Relaxed structures: Immm Nb3B4(001) on P6/mmm YbSi2(11-21)

6 cells of Nb3B4(001) on 2 of YbSi2(11-21), with [010] along [1-100]; the film is strained by +4.9% and −1.5% in the plane and −0.9% along its normal. The learned potential PET-MAD placed the film on the substrate, for up to three pairs of terminations. DFT then relaxed up to 6 Å on each side of the interface, with the rest of the substrate held and the rest of the film rigid, and the same atoms of each slab alone.

The interface (48 B, 36 Nb, 28 Si and 14 Yb atoms), relaxed in r2SCAN+rVV10:
126
Lattice="-4.1364 5.5494 0 -7.4452 -5.5494 0 0 0 40.32" pbc="T T F"
Yb -6.417 -4.782 7.374
Yb -4.762 0.768 7.374
Si -6.239 -1.818 7.969
Si -7.66 0.095 7.974
Si -1.869 0.095 7.974
Si -4.585 3.731 7.969
Yb -9.102 -2.47 8.961
Yb -7.448 3.08 8.961
Si -6.17 -3.149 9.914
Si -8.918 0.529 9.915
Si -3.127 0.529 9.915
Si -4.516 2.4 9.914
Yb -6.087 -0.221 10.799
Yb -0.296 -0.221 10.799
Si -7.595 -2.79 11.709
Si -8.976 -0.934 11.713
Si -3.185 -0.934 11.713
Si -5.94 2.76 11.709
Yb -4.688 -3.494 12.634
Yb -3.033 2.055 12.634
Si -7.583 -4.213 13.536
Si -10.341 -0.514 13.536
Si -4.55 -0.514 13.536
Si -5.929 1.336 13.536
Yb -7.498 -1.264 14.36
Yb -1.688 -1.252 14.398
Si -4.638 -1.982 15.304
Si -7.366 1.699 15.304
Si -1.631 1.667 15.3
Si -3.004 3.532 15.312
Yb -6.154 -4.568 16.136
Yb -4.519 0.969 16.231
Si -6.093 -1.7 17.119
Si -7.549 0.241 17.128
Si -1.582 0.313 17.188
Si -4.348 3.943 17.154
Yb -3.078 -2.237 17.747
Yb -8.924 -2.318 17.968
Si -5.377 -1.624 19.44
Si -2.665 0.412 19.4
Si -7.36 0.992 19.435
Si -4.618 3.048 19.42
Nb -2.928 -2.056 20.779
Nb -4.989 0.729 20.783
Nb -5.402 -3.898 20.867
Nb -7.486 -1.139 20.91
Nb -0.466 -0.217 20.865
Nb -2.52 2.566 20.928
B -7.682 -3.454 21.625
B -9.765 -0.662 21.626
B -5.202 -1.605 21.656
B -2.715 0.252 21.65
B -7.285 1.188 21.655
B -4.797 3.049 21.657
B -6.443 -2.535 22.541
B -3.965 -0.665 22.519
B -8.53 0.265 22.54
B -1.465 1.166 22.54
B -6.033 2.108 22.52
B -3.563 3.982 22.542
Nb -4.161 -2.971 23.43
Nb -1.702 -1.137 23.432
Nb -6.239 -0.202 23.424
Nb -3.76 1.645 23.425
Nb -6.656 -4.832 23.459
Nb -8.723 -2.054 23.47
B -6.446 -2.519 24.344
B -3.969 -0.666 24.346
B -8.518 0.261 24.344
B -1.486 1.18 24.346
B -6.035 2.106 24.347
B -3.557 3.958 24.347
B -7.69 -3.443 25.311
B -5.206 -1.589 25.305
B -9.76 -0.665 25.312
B -2.73 0.255 25.305
B -7.274 1.185 25.305
B -4.799 3.031 25.305
Nb -5.416 -3.904 26.011
Nb -2.934 -2.054 26.011
Nb -7.484 -1.129 26.011
Nb -0.452 -0.204 26.011
Nb -5.002 0.72 26.011
Nb -2.52 2.57 26.011
Nb -7.691 -3.441 27.858
Nb -5.21 -1.591 27.858
Nb -9.76 -0.666 27.858
Nb -2.728 0.259 27.858
Nb -7.278 1.183 27.858
Nb -4.796 3.033 27.858
B -5.417 -3.904 28.56
B -2.935 -2.054 28.56
B -7.485 -1.129 28.56
B -0.454 -0.205 28.56
B -5.004 0.72 28.56
B -2.522 2.57 28.56
B -6.659 -4.83 29.507
B -4.177 -2.98 29.507
B -8.727 -2.055 29.507
B -1.695 -1.13 29.507
B -6.245 -0.205 29.507
B -3.763 1.645 29.507
Nb -6.449 -2.518 30.411
Nb -3.968 -0.669 30.411
Nb -8.518 0.256 30.411
Nb -1.486 1.181 30.411
Nb -6.036 2.106 30.411
Nb -3.554 3.956 30.411
B -6.657 -4.83 31.296
B -4.175 -2.981 31.296
B -8.725 -2.056 31.296
B -1.693 -1.131 31.296
B -6.243 -0.206 31.296
B -3.761 1.644 31.296
B -5.417 -3.905 32.225
B -2.935 -2.055 32.225
B -7.485 -1.13 32.225
B -0.453 -0.206 32.225
B -5.003 0.719 32.225
B -2.521 2.569 32.225
Nb -7.693 -3.442 32.896
Nb -5.211 -1.592 32.896
Nb -9.761 -0.667 32.896
Nb -2.729 0.258 32.896
Nb -7.279 1.183 32.896
Nb -4.797 3.033 32.896

The strained slab of Immm Nb3B4(001) alone (48 B and 36 Nb atoms), relaxed in r2SCAN+rVV10:
84
Lattice="-4.1364 5.5494 0 -7.4452 -5.5494 0 0 0 25.6" pbc="T T F"
Nb -5.465 -3.91 6.812
Nb -2.983 -2.06 6.812
Nb -7.533 -1.135 6.812
Nb -0.502 -0.21 6.812
Nb -5.051 0.715 6.812
Nb -2.57 2.565 6.812
B -7.74 -3.447 7.474
B -5.258 -1.597 7.474
B -9.808 -0.673 7.474
B -2.777 0.252 7.474
B -7.327 1.177 7.474
B -4.845 3.027 7.474
B -6.499 -2.522 8.381
B -4.018 -0.672 8.381
B -8.567 0.252 8.381
B -1.536 1.177 8.381
B -6.086 2.102 8.381
B -3.604 3.952 8.381
Nb -6.706 -4.835 9.313
Nb -4.224 -2.985 9.313
Nb -8.774 -2.06 9.313
Nb -1.742 -1.135 9.313
Nb -6.292 -0.21 9.313
Nb -3.811 1.64 9.313
B -6.499 -2.522 10.22
B -4.018 -0.672 10.22
B -8.567 0.252 10.22
B -1.536 1.177 10.22
B -6.086 2.102 10.22
B -3.604 3.952 10.22
B -7.74 -3.447 11.175
B -5.258 -1.597 11.175
B -9.808 -0.673 11.175
B -2.777 0.252 11.175
B -7.326 1.177 11.175
B -4.845 3.027 11.175
Nb -5.465 -3.91 11.877
Nb -2.983 -2.06 11.877
Nb -7.533 -1.135 11.877
Nb -0.502 -0.21 11.877
Nb -5.051 0.715 11.877
Nb -2.57 2.565 11.877
Nb -7.741 -3.447 13.725
Nb -5.259 -1.597 13.725
Nb -9.809 -0.672 13.725
Nb -2.777 0.253 13.725
Nb -7.327 1.178 13.725
Nb -4.846 3.028 13.725
B -5.466 -3.91 14.427
B -2.985 -2.06 14.427
B -7.535 -1.135 14.427
B -0.503 -0.21 14.427
B -5.053 0.715 14.427
B -2.571 2.564 14.427
B -6.708 -4.835 15.373
B -4.226 -2.985 15.373
B -8.776 -2.061 15.373
B -1.744 -1.136 15.373
B -6.294 -0.211 15.373
B -3.813 1.639 15.373
Nb -6.499 -2.524 16.278
Nb -4.017 -0.674 16.278
Nb -8.567 0.251 16.278
Nb -1.535 1.175 16.278
Nb -6.085 2.1 16.278
Nb -3.603 3.95 16.278
B -6.706 -4.836 17.162
B -4.224 -2.986 17.162
B -8.774 -2.061 17.162
B -1.743 -1.137 17.162
B -6.293 -0.211 17.162
B -3.811 1.638 17.162
B -5.466 -3.911 18.091
B -2.984 -2.061 18.091
B -7.534 -1.136 18.091
B -0.502 -0.211 18.091
B -5.052 0.714 18.091
B -2.571 2.564 18.091
Nb -7.742 -3.447 18.762
Nb -5.26 -1.597 18.762
Nb -9.81 -0.673 18.762
Nb -2.779 0.252 18.762
Nb -7.328 1.177 18.762
Nb -4.847 3.027 18.762

The interface (48 B, 36 Nb, 28 Si and 14 Yb atoms), relaxed in r2SCAN+rVV10:
126
Lattice="-4.1364 5.5494 0 -7.4452 -5.5494 0 0 0 40.32" pbc="T T F"
Si -6.131 -1.677 7.425
Si -7.507 0.158 7.421
Si -1.717 0.158 7.421
Si -4.476 3.873 7.425
Yb -9.117 -2.478 8.117
Yb -3.326 -2.478 8.117
Si -6.264 -3.2 9.164
Si -8.995 0.467 9.169
Si -3.204 0.467 9.169
Si -4.609 2.35 9.164
Yb -6.099 -0.227 10.196
Yb -0.309 -0.227 10.196
Si -7.584 -2.791 11.044
Si -8.98 -0.923 11.045
Si -3.189 -0.923 11.045
Si -5.93 2.759 11.044
Yb -4.703 -3.504 11.969
Yb -3.048 2.046 11.969
Si -7.583 -4.213 12.879
Si -10.341 -0.514 12.879
Si -4.55 -0.514 12.879
Si -5.929 1.336 12.879
Yb -7.445 -1.233 13.78
Yb -1.654 -1.233 13.78
Si -4.564 -1.982 14.632
Si -7.343 1.744 14.63
Si -1.541 1.728 14.71
Si -2.921 3.582 14.712
Yb -4.431 1.016 15.528
Yb -6.104 -4.547 15.551
Si -6.002 -1.599 16.355
Si -7.386 0.26 16.355
Si -1.663 0.255 16.508
Si -4.371 3.889 16.508
Yb -3.077 -2.289 17.302
Yb -8.88 -2.298 17.54
Si -5.927 -2.928 18.254
Si -8.642 0.712 18.253
Si -2.919 0.62 18.613
Si -4.381 2.583 18.614
Yb -7.245 -5.394 18.726
Yb -5.872 -0.055 18.711
Nb -6.408 -2.621 20.762
Nb -3.845 -0.717 20.814
Nb -8.488 0.169 20.762
Nb -5.931 2.081 20.814
Nb -1.491 1.121 20.902
Nb -3.497 3.812 20.903
B -6.617 -4.923 21.51
B -6.174 -0.276 21.477
B -4.109 -3.054 21.553
B -8.668 -2.135 21.558
B -1.618 -1.197 21.613
B -3.709 1.561 21.637
B -5.36 -3.986 22.426
B -7.42 -1.205 22.42
B -2.878 -2.136 22.466
B -0.388 -0.28 22.482
B -4.952 0.635 22.451
B -2.457 2.494 22.509
Nb -7.622 -3.521 23.399
Nb -5.155 -1.669 23.374
Nb -9.697 -0.737 23.399
Nb -2.663 0.169 23.416
Nb -7.218 1.098 23.374
Nb -4.745 2.961 23.416
B -5.354 -3.981 24.277
B -2.878 -2.135 24.293
B -7.42 -1.205 24.274
B -0.387 -0.279 24.299
B -4.949 0.637 24.288
B -2.455 2.496 24.308
B -4.117 -3.059 25.24
B -6.185 -0.284 25.245
B -6.593 -4.905 25.252
B -8.659 -2.128 25.252
B -1.633 -1.208 25.262
B -3.703 1.565 25.259
Nb -6.39 -2.595 25.953
Nb -3.908 -0.745 25.953
Nb -8.458 0.18 25.953
Nb -1.426 1.105 25.953
Nb -5.976 2.03 25.953
Nb -3.494 3.879 25.953
Nb -6.597 -4.907 27.801
Nb -4.115 -3.057 27.801
Nb -8.665 -2.132 27.801
Nb -1.634 -1.207 27.801
Nb -6.184 -0.282 27.801
Nb -3.702 1.568 27.801
B -6.391 -2.595 28.503
B -3.909 -0.745 28.503
B -8.459 0.18 28.503
B -1.428 1.105 28.503
B -5.977 2.029 28.503
B -3.496 3.879 28.503
B -7.632 -3.521 29.449
B -5.151 -1.671 29.449
B -9.701 -0.746 29.449
B -2.669 0.179 29.449
B -7.219 1.104 29.449
B -4.737 2.954 29.449
Nb -5.355 -3.984 30.354
Nb -2.873 -2.134 30.354
Nb -7.423 -1.21 30.354
Nb -0.392 -0.285 30.354
Nb -4.942 0.64 30.354
Nb -2.46 2.49 30.354
B -7.631 -3.521 31.238
B -5.149 -1.672 31.238
B -9.699 -0.747 31.238
B -2.667 0.178 31.238
B -7.217 1.103 31.238
B -4.735 2.953 31.238
B -6.391 -2.596 32.167
B -3.909 -0.746 32.167
B -8.459 0.179 32.167
B -1.427 1.104 32.167
B -5.977 2.029 32.167
B -3.495 3.878 32.167
Nb -6.598 -4.907 32.838
Nb -4.117 -3.058 32.838
Nb -8.667 -2.133 32.838
Nb -1.635 -1.208 32.838
Nb -6.185 -0.283 32.838
Nb -3.703 1.567 32.838
